Relaxed point defects in CdIn2GeN4 (I-42m)

Each is one defect in a periodic cell, named by the atoms that it adds and removes. Nearby atoms may have rearranged, and its site needn't be the most stable one. Unless it was free, the lattice is the bulk crystal's, which may come from another functional.

Cd in place of one In atom (Cd9Ge8In15N32, charge -1), relaxed in r2SCAN+rVV10:
64
Lattice="-9.9176 0 0 0 -9.9176 0 -4.9588 -4.9588 9.2343" pbc="T T T"
Cd -9.915 -9.893 0.01
Cd -9.921 -4.979 0.011
Cd -4.959 -4.952 0
Cd -4.957 -0.002 -0.001
N -1.45 -8.56 1.042
N -8.467 -6.312 1.041
N -6.355 -8.512 1.083
N -3.561 -6.36 1.084
N -1.405 -3.553 1.084
N -6.36 -3.543 1.088
N -8.512 -1.399 1.083
N -3.558 -1.412 1.088
In -7.44 -9.909 2.307
In -2.475 -9.913 2.298
Cd -9.917 -7.438 2.306
In -4.959 -7.434 2.307
In -7.445 -4.959 2.298
In -2.477 -4.962 2.307
In -9.918 -2.475 2.299
In -4.959 -2.477 2.303
N -10.996 -10.999 3.521
N -6.026 -10.995 3.516
N -3.88 -8.839 3.521
N -6.038 -6.032 3.522
N -8.839 -3.872 3.521
N -3.89 -3.877 3.517
N -8.789 -8.885 3.567
N -11.042 -5.987 3.565
Cd -7.433 -12.393 4.614
Ge -9.901 -9.924 4.612
Ge -4.959 -9.914 4.613
Cd -12.376 -7.438 4.603
Cd -7.459 -7.432 4.607
Ge -4.961 -4.955 4.614
Ge -9.938 -4.942 4.612
Cd -2.483 -2.478 4.614
N -8.836 -11.009 5.718
N -3.884 -10.992 5.712
N -10.988 -8.853 5.711
N -6.031 -8.839 5.71
N -8.848 -6.015 5.71
N -3.888 -6.034 5.709
N -11.001 -3.862 5.72
N -6.033 -3.879 5.712
In -9.917 -12.395 6.92
In -4.959 -12.394 6.932
In -12.396 -9.914 6.925
In -7.439 -9.916 6.914
In -9.917 -7.435 6.908
In -4.959 -7.436 6.921
In -12.398 -4.955 6.915
In -7.439 -4.955 6.925
N -13.459 -13.466 8.128
N -8.533 -13.479 8.122
N -11.301 -11.31 8.12
N -6.375 -11.324 8.128
N -13.475 -8.51 8.131
N -8.516 -8.513 8.127
N -11.318 -6.36 8.126
N -6.36 -6.363 8.13
Ge -12.387 -12.374 9.224
Ge -7.45 -12.413 9.225
Ge -12.398 -7.433 9.223
Ge -7.439 -7.436 9.223

Ge in place of one N atom (Cd8Ge9In16N31, charge +1, atomic moments summing to 1.4 μB), loosely relaxed in r2SCAN+rVV10:
64
Lattice="-9.9176 0 0 0 -9.9176 0 -4.9588 -4.9588 9.2343" pbc="T T T"
Cd -9.926 -9.91 0.028
N -6.309 -8.483 1.013
N -8.509 -6.245 0.957
N -1.444 -8.511 1.072
N -3.567 -6.344 1.089
N -6.35 -3.553 1.085
N -1.41 -3.537 1.089
N -8.528 -1.447 1.058
N -3.536 -1.404 1.104
In -7.207 -10.074 2.076
In -10.041 -7.185 2.07
In -2.473 -9.915 2.329
In -4.953 -7.43 2.299
In -7.445 -4.951 2.281
In -2.517 -4.917 2.29
In -9.925 -2.487 2.32
In -4.923 -2.513 2.293
N -6.005 -11.045 3.528
N -3.897 -8.842 3.518
N -11.051 -5.991 3.518
N -5.983 -5.969 3.468
N -8.844 -3.895 3.515
N -3.865 -3.858 3.536
N -11.043 -11.056 3.562
Ge -8.714 -8.677 3.587
Ge -4.962 -9.923 4.613
Cd -12.386 -7.456 4.611
Ge -9.938 -4.949 4.607
Ge -4.933 -4.926 4.612
Cd -7.455 -2.487 4.621
Cd -2.516 -12.426 4.677
Ge -10.034 -10.108 4.814
Cd -7.186 -7.161 4.856
N -3.917 -11.006 5.725
N -6.022 -8.862 5.746
N -3.886 -6.044 5.691
N -11.021 -3.913 5.722
N -6.042 -3.888 5.707
N -8.87 -11.131 5.836
N -11.065 -8.884 5.788
N -8.872 -5.997 5.754
In -4.986 -12.408 6.937
In -7.471 -9.932 6.923
In -9.931 -7.458 6.921
In -4.935 -7.417 6.946
In -12.42 -4.982 6.932
In -9.967 -12.498 7.002
In -12.464 -9.959 6.971
In -7.429 -4.922 6.961
N -13.489 -13.486 8.139
N -11.323 -11.325 8.131
N -6.387 -11.33 8.135
N -13.482 -8.508 8.124
N -8.518 -8.511 8.131
N -11.325 -6.371 8.137
N -6.358 -6.355 8.133
N -8.529 -13.51 8.177
Ge -12.416 -12.381 9.2
Ge -7.482 -12.387 9.223
Cd -9.927 -9.922 9.211
Cd -5.026 -9.848 9.157
Ge -12.388 -7.475 9.207
Ge -7.441 -7.43 9.22
Cd -9.879 -5.019 9.21

Ge in place of one N atom (Cd8Ge9In16N31, charge +3), loosely relaxed in r2SCAN+rVV10:
64
Lattice="-9.9176 0 0 0 -9.9176 0 -4.9588 -4.9588 9.2343" pbc="T T T"
Cd -4.99 -4.96 0.017
Ge -2.492 -2.476 0.027
Ge -7.464 -2.436 0.043
N -8.48 -6.292 1.044
N -1.477 -8.565 1.061
N -6.298 -8.463 1.08
N -3.56 -6.373 1.072
N -1.419 -3.556 1.128
N -6.405 -3.529 1.12
N -3.563 -1.414 1.131
N -8.521 -1.391 1.311
Ge -9.551 -9.753 2.007
In -10.03 -7.185 2.088
In -2.612 -9.899 2.348
In -4.936 -7.37 2.345
In -7.401 -4.973 2.343
In -2.533 -4.969 2.295
In -4.948 -2.54 2.307
In -7.043 -9.879 2.391
In -9.935 -2.676 2.42
N -10.657 -10.665 3.299
N -11.034 -6.047 3.513
N -3.92 -3.939 3.528
N -5.937 -11.085 3.633
N -3.915 -8.808 3.57
N -6.099 -6.103 3.603
N -8.799 -3.955 3.601
Cd -7.573 -7.609 4.578
Ge -9.932 -5.019 4.627
Cd -7.44 -12.415 4.674
Ge -4.92 -9.915 4.685
Cd -12.381 -7.453 4.661
Ge -4.989 -4.998 4.654
Cd -2.569 -2.568 4.688
Ge -9.717 -9.762 4.788
N -3.79 -10.973 5.725
N -6.061 -8.887 5.732
N -8.891 -6.137 5.692
N -3.879 -6.049 5.728
N -11.003 -3.884 5.662
N -8.818 -11.033 5.784
N -10.986 -8.822 5.774
N -6.023 -3.901 5.758
In -7.519 -4.992 6.83
In -9.965 -12.409 6.927
In -4.966 -12.335 6.89
In -4.984 -7.459 6.88
In -12.384 -4.971 6.911
In -12.375 -9.889 7.005
In -7.442 -9.921 7.003
In -9.945 -7.431 7.032
N -8.539 -13.499 8.08
N -13.453 -13.439 8.09
N -6.436 -6.408 8.071
N -11.316 -11.326 8.158
N -6.345 -11.333 8.176
N -8.53 -8.525 8.202
N -13.489 -8.443 8.163
N -11.347 -6.309 8.21
Cd -5.121 -4.855 8.709
Ge -12.397 -12.394 9.23
Ge -7.502 -12.414 9.175
Cd -4.968 -9.85 9.189
Cd -9.874 -4.952 9.223

Ge in place of one N atom (Cd8Ge9In16N31, charge +5), loosely relaxed in r2SCAN+rVV10:
64
Lattice="-9.9176 0 0 0 -9.9176 0 -4.9588 -4.9588 9.2343" pbc="T T T"
Cd -4.958 -4.962 0.05
Ge -2.489 -2.49 0.003
N -6.295 -8.465 1.044
N -8.468 -6.291 1.035
N -3.469 -6.433 1.101
N -1.431 -3.583 1.089
N -6.429 -3.47 1.098
N -3.574 -1.435 1.1
N -1.263 -8.647 1.227
N -8.647 -1.26 1.213
In -7.082 -9.937 2.242
Ge -9.688 -9.68 2.163
In -9.944 -7.066 2.235
In -2.7 -9.918 2.327
In -4.936 -7.388 2.302
In -7.388 -4.939 2.296
In -2.532 -4.95 2.304
In -9.918 -2.699 2.316
In -4.953 -2.529 2.307
N -10.774 -10.772 3.312
N -6.023 -6.024 3.506
N -3.887 -3.886 3.533
N -6 -11.058 3.587
N -3.941 -8.805 3.562
N -11.061 -5.995 3.586
N -8.804 -3.942 3.555
Cd -2.519 -7.432 4.631
Ge -9.919 -4.959 4.646
Ge -4.963 -4.958 4.629
Cd -7.438 -2.518 4.63
Ge -4.963 -9.919 4.65
Cd -7.35 -7.352 4.7
Cd -2.549 -2.553 4.702
Ge -10.113 -10.113 4.95
N -3.823 -10.957 5.708
N -6.111 -8.886 5.696
N -8.883 -6.111 5.692
N -3.894 -6.031 5.723
N -6.036 -3.894 5.721
N -10.951 -3.824 5.708
N -8.827 -11.049 5.764
N -11.039 -8.811 5.754
In -4.954 -12.374 6.869
In -4.984 -7.468 6.861
In -12.37 -4.951 6.868
In -7.47 -4.982 6.866
In -7.445 -9.929 7.01
In -9.928 -7.435 7.013
In -9.899 -12.462 7.062
In -12.447 -9.904 7.052
N -13.438 -13.439 8.077
N -6.418 -6.419 8.069
N -8.451 -13.546 8.181
N -6.321 -11.364 8.153
N -11.293 -11.299 8.167
N -8.543 -8.541 8.186
N -13.524 -8.443 8.164
N -11.357 -6.312 8.158
Cd -4.973 -4.981 8.725
Ge -12.394 -12.391 9.211
Ge -7.38 -12.444 9.225
Cd -4.984 -9.884 9.181
Ge -12.438 -7.378 9.223
Cd -9.887 -4.99 9.206

Ge in place of one N atom (Cd8Ge9In16N31, charge -1), loosely relaxed in r2SCAN+rVV10:
64
Lattice="-9.9176 0 0 0 -9.9176 0 -4.9588 -4.9588 9.2343" pbc="T T T"
Cd -9.906 -9.902 0.071
N -6.271 -8.516 0.966
N -1.466 -8.499 1.05
N -8.522 -6.277 0.985
N -8.507 -1.473 1.037
N -3.577 -6.339 1.098
N -6.342 -3.574 1.095
N -1.412 -3.535 1.082
N -3.539 -1.41 1.078
In -7.268 -10.036 2.14
In -10.025 -7.277 2.168
In -2.477 -9.915 2.308
In -4.982 -7.449 2.295
In -7.456 -4.968 2.296
In -2.51 -4.92 2.291
In -9.92 -2.464 2.312
In -4.916 -2.513 2.288
N -5.959 -11.061 3.52
N -3.89 -8.841 3.515
N -11.056 -5.964 3.529
N -5.975 -5.967 3.48
N -8.848 -3.881 3.519
N -3.862 -3.865 3.53
N -11.089 -11.079 3.552
Ge -8.651 -8.676 3.62
Cd -7.456 -12.367 4.607
Ge -4.948 -9.93 4.622
Cd -12.383 -7.449 4.609
Ge -9.939 -4.933 4.628
Ge -4.931 -4.925 4.611
Ge -10.056 -10.039 4.734
Cd -2.523 -2.515 4.675
Cd -7.218 -7.189 4.845
N -3.908 -11.027 5.728
N -3.883 -6.032 5.703
N -11.039 -3.896 5.73
N -6.037 -3.872 5.698
N -8.907 -11.099 5.797
N -11.113 -8.9 5.799
N -5.949 -8.867 5.792
N -8.878 -5.927 5.807
In -4.989 -12.402 6.947
In -7.474 -9.916 6.86
In -9.92 -7.47 6.856
In -12.41 -4.982 6.948
In -9.971 -12.469 6.985
In -12.478 -9.967 6.984
In -4.915 -7.419 6.963
In -7.414 -4.905 6.965
N -13.49 -13.482 8.143
N -11.332 -11.323 8.143
N -6.409 -11.314 8.118
N -8.515 -8.511 8.108
N -11.32 -6.41 8.114
N -6.345 -6.343 8.139
N -8.53 -13.483 8.155
N -13.492 -8.536 8.155
Ge -12.404 -12.396 9.224
Ge -7.496 -12.374 9.216
Cd -9.921 -9.919 9.2
Cd -5.031 -9.884 9.183
Ge -12.38 -7.496 9.209
Ge -7.438 -7.433 9.201
Cd -9.881 -5.03 9.168

Ge in place of one N atom (Cd8Ge9In16N31, charge +2, atomic moments summing to 2.1 μB), loosely relaxed in r2SCAN+rVV10:
64
Lattice="-9.9176 0 0 0 -9.9176 0 -4.9588 -4.9588 9.2343" pbc="T T T"
Cd -9.921 -9.915 0.019
N -6.3 -8.49 1.017
N -8.499 -6.296 1.01
N -1.451 -8.52 1.055
N -3.565 -6.347 1.086
N -6.351 -3.56 1.09
N -1.409 -3.543 1.088
N -8.528 -1.445 1.058
N -3.543 -1.409 1.093
In -7.193 -10.088 2.069
In -10.095 -7.184 2.063
In -2.498 -9.91 2.307
In -4.949 -7.427 2.301
In -7.435 -4.946 2.3
In -2.523 -4.918 2.286
In -9.92 -2.494 2.309
In -4.922 -2.516 2.292
N -11.049 -11.042 3.534
N -6.001 -11.048 3.531
N -3.897 -8.842 3.516
N -11.05 -5.997 3.526
N -5.982 -5.977 3.479
N -8.845 -3.893 3.516
N -3.867 -3.865 3.532
Ge -8.679 -8.675 3.598
Ge -4.955 -9.924 4.611
Cd -2.494 -7.442 4.609
Ge -9.931 -4.948 4.609
Ge -4.934 -4.926 4.62
Cd -7.449 -2.489 4.613
Cd -2.524 -2.519 4.67
Ge -10.119 -10.113 4.828
Cd -7.165 -7.16 4.885
N -3.902 -11.007 5.717
N -3.888 -6.038 5.704
N -11.014 -3.9 5.713
N -6.043 -3.882 5.706
N -8.873 -11.08 5.789
N -11.081 -8.857 5.787
N -6.007 -8.865 5.752
N -8.869 -6.001 5.753
In -4.979 -12.408 6.931
In -7.458 -9.92 6.93
In -9.925 -7.448 6.934
In -12.414 -4.976 6.931
In -9.964 -12.481 6.986
In -12.476 -9.959 6.983
In -4.927 -7.417 6.958
In -7.423 -4.922 6.96
N -13.487 -13.484 8.138
N -11.322 -11.321 8.132
N -6.379 -11.327 8.131
N -13.486 -8.522 8.146
N -8.52 -8.515 8.131
N -11.33 -6.372 8.139
N -6.359 -6.357 8.133
N -8.534 -13.495 8.155
Ge -12.405 -12.4 9.199
Ge -7.484 -12.382 9.212
Cd -9.925 -9.919 9.217
Cd -5.017 -9.866 9.178
Ge -12.385 -7.476 9.215
Ge -7.439 -7.435 9.217
Cd -9.875 -5.014 9.197

Ge in place of one N atom (Cd8Ge9In16N31, charge +4, atomic moments summing to 0.7 μB), loosely relaxed in r2SCAN+rVV10:
64
Lattice="-9.9176 0 0 0 -9.9176 0 -4.9588 -4.9588 9.2343" pbc="T T T"
Cd -4.968 -4.968 0.036
Ge -2.49 -2.486 0.014
Ge -7.476 -2.429 0
N -8.47 -6.288 1.04
N -6.304 -8.468 1.069
N -3.504 -6.417 1.093
N -1.424 -3.572 1.108
N -6.42 -3.496 1.1
N -3.571 -1.426 1.112
N -1.352 -8.619 1.168
N -8.605 -1.317 1.223
Ge -9.677 -9.686 2.081
In -9.975 -7.099 2.186
In -7.099 -9.924 2.293
In -4.941 -7.382 2.324
In -2.536 -4.957 2.302
In -7.391 -4.947 2.317
In -4.956 -2.533 2.304
In -2.678 -9.919 2.353
In -9.926 -2.678 2.362
N -10.732 -10.722 3.312
N -3.904 -3.905 3.532
N -5.983 -11.065 3.595
N -3.937 -8.803 3.576
N -6.062 -6.059 3.553
N -11.053 -6.011 3.563
N -8.802 -3.943 3.571
Cd -7.46 -7.473 4.648
Ge -9.923 -4.976 4.641
Ge -4.977 -4.974 4.641
Ge -4.955 -9.923 4.664
Cd -12.408 -7.446 4.652
Cd -7.442 -2.505 4.655
Cd -2.544 -2.54 4.684
Ge -9.867 -9.89 4.844
N -3.818 -10.969 5.713
N -6.099 -8.893 5.714
N -8.886 -6.113 5.697
N -3.889 -6.038 5.725
N -6.031 -3.894 5.738
N -10.974 -3.842 5.686
N -8.821 -11.047 5.786
N -11.017 -8.817 5.774
In -4.956 -12.364 6.886
In -4.986 -7.473 6.858
In -12.369 -4.959 6.877
In -7.485 -4.987 6.857
In -9.925 -12.434 7.002
In -12.405 -9.908 7.016
In -7.444 -9.938 7.017
In -9.935 -7.433 7.021
N -8.486 -13.527 8.144
N -13.44 -13.445 8.085
N -13.506 -8.452 8.148
N -6.423 -6.421 8.068
N -6.323 -11.356 8.176
N -11.304 -11.315 8.168
N -8.537 -8.535 8.195
N -11.352 -6.31 8.177
Cd -4.992 -4.974 8.712
Ge -12.395 -12.395 9.223
Ge -7.42 -12.444 9.214
Cd -4.971 -9.864 9.183
Cd -9.887 -4.971 9.215

Ge in place of one Cd atom (Cd7Ge9In16N32, charge +2), loosely relaxed in r2SCAN+rVV10:
64
Lattice="-9.9176 0 0 0 -9.9176 0 -4.9588 -4.9588 9.2343" pbc="T T T"
Cd -9.917 -4.96 0.002
Cd -4.957 -0.001 0.002
Ge -0.003 0 0.001
Ge -7.495 -7.494 0.05
Ge -2.424 -2.423 0.05
N -1.21 -8.708 0.956
N -8.712 -1.207 0.952
N -6.381 -8.549 1.099
N -8.549 -6.384 1.099
N -3.478 -6.439 1.081
N -6.439 -3.479 1.078
N -1.369 -3.537 1.099
N -3.534 -1.369 1.1
In -7.459 -9.905 2.339
In -2.459 -9.931 2.341
In -9.904 -7.458 2.341
In -4.952 -7.455 2.285
In -7.455 -4.954 2.283
In -2.461 -4.965 2.286
In -9.931 -2.459 2.34
In -4.965 -2.462 2.284
N -6.048 -10.993 3.513
N -3.865 -8.841 3.513
N -10.993 -6.053 3.514
N -6.034 -6.037 3.465
N -8.841 -3.87 3.512
N -3.879 -3.881 3.466
N -10.986 -10.989 3.562
N -8.845 -8.848 3.562
Cd -7.45 -12.385 4.637
Ge -4.96 -9.916 4.611
Cd -12.384 -7.451 4.636
Cd -7.426 -7.425 4.602
Ge -9.919 -4.957 4.611
Ge -4.959 -4.958 4.556
Cd -2.491 -2.49 4.604
Ge -9.918 -9.917 4.669
N -3.886 -11.006 5.714
N -6.031 -8.826 5.713
N -8.828 -6.03 5.713
N -3.889 -6.027 5.666
N -11.007 -3.886 5.714
N -6.026 -3.891 5.667
N -8.841 -10.992 5.763
N -10.992 -8.842 5.765
In -9.926 -12.413 6.943
In -4.973 -12.415 6.887
In -12.414 -9.924 6.944
In -7.421 -9.907 6.943
In -9.909 -7.419 6.943
In -4.944 -7.418 6.887
In -12.416 -4.971 6.887
In -7.42 -4.943 6.887
N -8.497 -13.507 8.128
N -11.399 -11.399 8.15
N -6.328 -11.337 8.128
N -13.508 -8.496 8.13
N -8.436 -8.436 8.149
N -11.338 -6.327 8.129
N -13.674 -13.674 8.273
N -6.163 -6.163 8.271
Ge -7.387 -12.448 9.175
Cd -9.917 -9.917 9.233
Ge -12.451 -7.383 9.175

Ge in place of one In atom (Cd8Ge9In15N32, charge +1), relaxed in r2SCAN+rVV10:
64
Lattice="-9.9176 0 0 0 -9.9176 0 -4.9588 -4.9588 9.2343" pbc="T T T"
Cd -9.917 -9.907 0.021
Cd -4.955 -9.908 0.003
Ge -7.485 -7.483 0.014
Ge -2.435 -7.387 0.013
Cd -9.916 -4.964 0.021
Cd -4.964 -4.964 0.005
Ge -7.448 -2.477 0.01
Ge -2.472 -2.474 0.01
N -6.37 -8.516 1.093
N -3.545 -6.355 1.093
N -6.379 -3.574 1.099
N -1.398 -3.556 1.107
N -8.519 -1.397 1.108
N -3.538 -1.378 1.1
N -1.272 -8.368 1.215
N -8.644 -6.502 1.215
In -7.466 -9.889 2.301
In -2.455 -9.889 2.304
Ge -9.918 -7.433 2.302
In -4.958 -7.434 2.291
In -7.463 -4.982 2.303
In -2.452 -4.979 2.302
In -9.918 -2.477 2.314
In -4.959 -2.476 2.302
N -8.988 -8.707 3.389
N -10.852 -6.166 3.391
N -10.999 -10.985 3.515
N -6.058 -10.975 3.504
N -3.876 -8.832 3.497
N -6.04 -6.039 3.497
N -8.836 -3.888 3.513
N -3.859 -3.895 3.505
Cd -7.445 -12.39 4.611
Ge -9.967 -9.869 4.591
Ge -4.961 -9.905 4.591
Cd -7.447 -7.436 4.59
Cd -2.472 -7.436 4.596
Ge -9.87 -5.002 4.591
Ge -4.958 -4.964 4.591
Cd -12.389 -2.482 4.613
N -3.884 -10.985 5.687
N -8.858 -10.945 5.673
N -11.011 -8.817 5.721
N -6.047 -8.826 5.681
N -8.823 -6.056 5.72
N -3.871 -6.045 5.682
N -10.974 -3.927 5.673
N -6.034 -3.887 5.687
In -9.918 -12.394 6.921
In -4.958 -12.395 6.891
In -12.411 -9.916 6.924
In -7.438 -9.901 6.917
In -9.918 -7.436 6.95
In -4.959 -7.435 6.919
In -12.396 -4.969 6.915
In -7.425 -4.955 6.924
N -13.496 -13.49 8.12
N -6.336 -11.3 8.121
N -8.469 -13.455 8.167
N -11.367 -11.336 8.168
N -13.487 -8.525 8.156
N -8.509 -8.514 8.153
N -11.325 -6.359 8.152
N -6.347 -6.346 8.157

In in place of one N atom (Cd8Ge8In17N31, charge +2), loosely relaxed in r2SCAN+rVV10:
64
Lattice="-9.9176 0 0 0 -9.9176 0 -4.9588 -4.9588 9.2343" pbc="T T T"
Cd -4.994 -4.985 0.023
Ge -7.413 -2.456 0.032
Ge -2.49 -2.489 0.003
Cd -5.023 -9.925 0.136
N -8.461 -6.162 0.838
N -1.47 -8.585 1.023
N -1.411 -3.607 1.046
N -3.588 -6.416 1.062
N -6.349 -3.54 1.105
N -8.542 -1.413 1.113
N -3.537 -1.41 1.109
N -6.501 -8.521 1.183
In -10.083 -7.114 1.677
In -2.459 -9.95 2.347
In -4.968 -7.491 2.274
In -7.439 -4.963 2.274
In -2.564 -4.95 2.253
In -9.932 -2.559 2.263
In -4.97 -2.449 2.308
In -7.574 -9.934 2.455
N -5.943 -5.958 3.431
N -11.016 -11.126 3.526
N -6.054 -10.991 3.55
N -3.894 -8.87 3.529
N -11.028 -6.038 3.457
N -8.83 -3.907 3.508
N -3.874 -3.841 3.501
In -9.4 -7.742 4.096
Ge -9.762 -10.286 4.596
Ge -4.943 -9.958 4.636
Cd -2.545 -7.448 4.579
Ge -9.963 -4.913 4.569
Ge -4.909 -4.913 4.599
Cd -7.383 -2.558 4.613
Cd -2.511 -2.526 4.653
Cd -6.906 -7.246 4.829
N -10.784 -8.871 5.57
N -3.859 -11.003 5.74
N -8.905 -6.123 5.657
N -3.874 -6.04 5.684
N -11.023 -3.934 5.709
N -6.02 -3.93 5.734
N -8.771 -11.205 5.839
N -5.986 -8.915 5.811
In -4.962 -12.411 6.935
In -12.308 -9.933 6.866
In -12.415 -4.981 6.937
In -7.449 -4.994 6.931
In -9.945 -12.53 6.971
In -7.461 -9.969 6.976
In -4.882 -7.418 6.97
In -9.943 -7.455 7.084
N -13.486 -13.493 8.14
N -11.278 -11.351 8.1
N -13.333 -8.469 8.054
N -6.369 -6.405 8.111
N -8.577 -13.611 8.159
N -6.364 -11.377 8.183
N -8.519 -8.555 8.17
N -11.318 -6.32 8.184
Cd -4.959 -9.758 9.022
Ge -7.53 -12.468 9.176
Ge -12.392 -12.394 9.181
Cd -4.962 -5.003 9.211

In in place of one N atom (Cd8Ge8In17N31, charge +4), loosely relaxed in r2SCAN+rVV10:
64
Lattice="-9.9176 0 0 0 -9.9176 0 -4.9588 -4.9588 9.2343" pbc="T T T"
Cd -4.986 -4.984 0.025
Ge -2.478 -2.489 0.03
Cd -4.966 -9.936 0.091
Ge -7.404 -2.433 0.053
N -8.427 -6.213 0.904
N -1.484 -8.611 0.996
N -3.561 -6.417 1.046
N -6.394 -8.488 1.1
N -1.395 -3.587 1.105
N -6.341 -3.538 1.101
N -8.523 -1.376 1.149
N -3.535 -1.411 1.123
In -10.157 -7.076 1.517
In -7.423 -9.884 2.309
In -2.493 -9.926 2.333
In -4.939 -7.462 2.269
In -2.536 -4.978 2.251
In -7.416 -4.944 2.286
In -9.902 -2.529 2.294
In -4.963 -2.46 2.31
N -10.897 -6.175 3.439
N -5.961 -5.982 3.444
N -11.003 -11.058 3.515
N -6.065 -10.973 3.543
N -3.905 -8.863 3.53
N -8.821 -3.906 3.513
N -3.864 -3.885 3.485
In -9.473 -7.827 4.117
Ge -4.94 -9.957 4.64
Cd -2.597 -7.433 4.594
Ge -9.912 -4.95 4.567
Ge -4.925 -4.925 4.599
Cd -2.528 -2.551 4.634
Cd -7.394 -2.532 4.593
Cd -6.919 -7.345 4.772
Ge -10.104 -10.295 4.873
N -8.88 -6.195 5.611
N -3.849 -11.021 5.721
N -10.918 -8.811 5.677
N -3.88 -6.025 5.695
N -11.009 -3.955 5.66
N -6.034 -3.916 5.709
N -8.785 -11.108 5.781
N -5.962 -8.928 5.833
In -9.943 -12.541 6.94
In -4.964 -12.424 6.923
In -12.407 -4.972 6.933
In -7.425 -5.033 6.89
In -12.426 -9.931 6.973
In -7.437 -9.946 7.005
In -4.901 -7.399 6.972
In -9.916 -7.431 7.125
N -8.559 -13.608 8.084
N -13.479 -13.485 8.139
N -11.264 -11.34 8.072
N -13.382 -8.434 8.114
N -6.37 -6.4 8.134
N -6.34 -11.376 8.201
N -8.507 -8.553 8.193
N -11.321 -6.307 8.185
Ge -7.539 -12.483 9.142
Cd -4.957 -9.727 9.074
Ge -12.364 -12.395 9.159
Cd -4.949 -5.011 9.204

In in place of one N atom (Cd8Ge8In17N31, charge +3, atomic moments summing to 0.7 μB), loosely relaxed in r2SCAN+rVV10:
64
Lattice="-9.9176 0 0 0 -9.9176 0 -4.9588 -4.9588 9.2343" pbc="T T T"
Cd -4.991 -4.981 0.019
Ge -2.485 -2.487 0.025
Cd -4.978 -9.934 0.098
Ge -7.406 -2.438 0.052
N -8.431 -6.184 0.865
N -1.49 -8.608 0.995
N -3.573 -6.413 1.045
N -6.422 -8.493 1.116
N -1.402 -3.585 1.093
N -6.342 -3.535 1.106
N -8.526 -1.379 1.146
N -3.538 -1.409 1.124
In -10.108 -7.118 1.571
In -7.459 -9.885 2.348
In -2.48 -9.934 2.34
In -4.947 -7.468 2.269
In -7.425 -4.951 2.278
In -2.535 -4.979 2.257
In -9.911 -2.53 2.291
In -4.963 -2.458 2.316
N -10.943 -6.139 3.446
N -5.96 -5.978 3.443
N -11.001 -11.072 3.533
N -6.066 -10.975 3.545
N -3.903 -8.865 3.528
N -8.826 -3.908 3.509
N -3.865 -3.875 3.492
In -9.425 -7.829 4.089
Ge -4.943 -9.956 4.639
Cd -2.58 -7.436 4.59
Ge -9.93 -4.949 4.561
Ge -4.92 -4.923 4.599
Cd -7.394 -2.539 4.595
Cd -2.518 -2.545 4.641
Ge -9.989 -10.261 4.804
Cd -6.917 -7.308 4.807
N -8.884 -6.185 5.611
N -3.855 -11.02 5.723
N -10.904 -8.835 5.662
N -3.881 -6.03 5.695
N -11.011 -3.955 5.673
N -6.033 -3.921 5.713
N -8.771 -11.144 5.808
N -5.965 -8.923 5.83
In -9.943 -12.538 6.943
In -4.968 -12.42 6.925
In -12.405 -9.928 6.946
In -12.409 -4.975 6.934
In -7.434 -5.021 6.9
In -7.442 -9.949 6.997
In -4.894 -7.406 6.978
In -9.929 -7.444 7.099
N -8.566 -13.61 8.101
N -13.481 -13.485 8.137
N -11.268 -11.341 8.071
N -13.376 -8.443 8.112
N -6.374 -6.401 8.127
N -6.35 -11.376 8.192
N -8.512 -8.549 8.184
N -11.32 -6.314 8.183
Ge -7.54 -12.476 9.149
Cd -4.968 -9.742 9.071
Ge -12.369 -12.388 9.158
Cd -4.956 -5.009 9.203

In in place of one N atom (Cd8Ge8In17N31, charge -1, atomic moments summing to 0.7 μB), loosely relaxed in r2SCAN+rVV10:
64
Lattice="-9.9176 0 0 0 -9.9176 0 -4.9588 -4.9588 9.2343" pbc="T T T"
Cd -0.022 -9.921 0.02
Ge -2.444 -7.433 0.099
N -6.243 -8.532 0.822
N -8.536 -6.345 1.001
N -6.384 -3.573 0.958
N -8.559 -1.503 0.968
N -3.556 -6.357 1.13
N -1.399 -3.567 1.09
N -3.508 -1.435 1.066
N -1.333 -8.488 1.203
In -7.25 -10.082 1.947
In -5.025 -7.485 2.239
In -7.49 -4.907 2.175
In -4.913 -2.591 2.193
In -2.485 -9.927 2.31
In -2.452 -4.976 2.316
In -9.928 -2.464 2.305
In -9.809 -7.372 2.386
N -5.922 -5.862 3.325
N -5.992 -11.159 3.398
N -11.038 -11.034 3.542
N -3.949 -8.869 3.473
N -8.873 -3.906 3.506
N -3.803 -3.845 3.5
N -11.011 -6.035 3.579
In -8.115 -8.852 3.977
Ge -5.032 -9.996 4.502
Cd -2.513 -7.494 4.581
Ge -4.892 -4.896 4.555
Cd -7.481 -2.466 4.579
Cd -2.535 -12.36 4.655
Ge -10.007 -4.879 4.656
Ge -10.036 -10.083 4.817
Cd -7.359 -6.544 4.758
N -6.25 -8.925 5.515
N -3.939 -6.075 5.646
N -3.998 -10.995 5.689
N -6.058 -3.901 5.652
N -11.106 -3.845 5.739
N -11.142 -8.912 5.781
N -8.931 -11.211 5.876
N -8.991 -5.785 5.958
In -9.926 -7.508 6.849
In -5.083 -7.507 6.776
In -5.01 -12.42 6.904
In -12.528 -9.977 6.94
In -7.504 -10.011 6.947
In -12.469 -5.016 6.896
In -9.977 -12.557 7.1
In -7.373 -4.847 7.072
N -13.61 -8.533 8.036
N -11.365 -6.43 8.048
N -13.525 -13.504 8.097
N -11.381 -11.313 8.111
N -8.524 -8.537 8.119
N -6.343 -6.399 8.107
N -6.375 -11.359 8.155
N -8.476 -13.498 8.3
Ge -12.464 -7.511 9.092
Cd -9.873 -5.13 9.122
Ge -12.436 -12.416 9.168
Cd -9.918 -9.979 9.188
Cd -5.013 -9.92 9.202
Ge -7.42 -7.475 9.2
